Relaxed structures: Cd0.75Mg0.25S/MgS0.0625Se0.9375 on InP(001)

Each layer is strained to the substrate's lattice, and an alloy is one quasirandom cell.

A superlattice of the two layers (Cd19Mg29S26Se22), relaxed in r2SCAN:
96
Lattice="8.3226 0 0 0 8.3226 0 0 0 34.9411" pbc="T T T"
Cd 4.159 0.002 0.642
Cd 0.012 4.161 0.674
Mg 4.146 4.166 0.66
Cd 0.004 8.32 0.683
S 6.171 4.164 2.047
S 2.15 4.168 2.08
S 2.097 8.315 2.136
S 6.227 8.319 2.12
Cd 6.203 2.099 3.548
Cd 2.119 2.094 3.564
Cd 2.119 6.226 3.587
Cd 6.206 6.222 3.558
S 8.317 2.086 4.957
S 8.312 6.236 4.983
S 4.167 2.083 5.081
S 4.176 6.239 5.104
Mg 4.175 0.008 6.403
Cd 8.303 0.009 6.43
Mg 4.176 4.153 6.404
Cd 8.304 4.151 6.435
S 2.148 0.004 7.781
S 6.168 0.062 7.837
S 6.172 4.093 7.826
S 2.146 4.158 7.769
Cd 2.117 2.088 9.247
Mg 6.218 2.084 9.234
Cd 2.112 6.236 9.231
Cd 6.209 6.234 9.213
S 8.266 2.084 10.586
S 8.317 6.237 10.637
S 4.233 2.148 10.681
S 4.165 6.181 10.735
Cd 4.174 0.019 12.08
Cd 8.315 0.014 12.07
Cd 8.307 4.145 12.092
Mg 4.174 4.151 12.1
S 2.078 0.009 13.518
S 2.135 4.151 13.467
S 6.184 4.158 13.516
S 6.249 0.003 13.55
Cd 2.087 2.096 14.97
Cd 6.237 2.085 15.003
Cd 2.087 6.226 14.95
Cd 6.238 6.237 14.995
S 0.019 6.247 16.442
S 0.015 2.076 16.451
S 4.146 2.07 16.47
S 4.143 6.253 16.459
Mg 0.007 4.164 17.742
Mg 4.154 4.164 17.746
Mg 0.065 8.321 17.783
Mg 4.099 8.32 17.794
Se 6.248 -0.001 19.2
Se 2.077 4.161 19.228
Se 6.245 4.163 19.214
S 2.076 8.321 19.208
Mg 2.079 2.014 20.634
Mg 2.079 6.307 20.636
Mg 6.244 2.076 20.69
Mg 6.244 6.247 20.692
Se 0.015 2.072 22.159
Se 4.147 2.071 22.155
Se 0.015 6.251 22.161
Se 4.147 6.252 22.157
Mg 0.006 4.161 23.645
Mg 4.155 4.161 23.643
Mg -0.001 0.001 23.659
Mg 4.162 0.001 23.656
Se 2.081 0.001 25.146
Se 6.241 0 25.148
Se 2.081 4.162 25.147
Se 6.242 4.161 25.148
Mg 2.08 2.08 26.635
Mg 6.242 2.073 26.648
Mg 2.08 6.244 26.635
Mg 6.242 6.249 26.648
Se 0.008 2.062 28.138
Se 4.152 2.064 28.135
Se 0.008 6.261 28.138
Se 4.153 6.259 28.134
Mg 0.002 4.161 29.596
Mg 4.158 4.162 29.594
Mg 0.061 0 29.667
Mg 4.1 0 29.657
S 2.086 0 31.087
Se 6.236 0.001 31.087
Se 2.081 4.161 31.082
Se 6.241 4.162 31.077
Mg 2.093 2.021 32.504
Mg 2.092 6.3 32.506
Mg 6.229 2.085 32.57
Mg 6.229 6.239 32.57
Se 0.018 2.072 33.999
Se 4.141 2.14 34.036
Se 0.017 6.249 33.998
Se 4.142 6.187 34.033
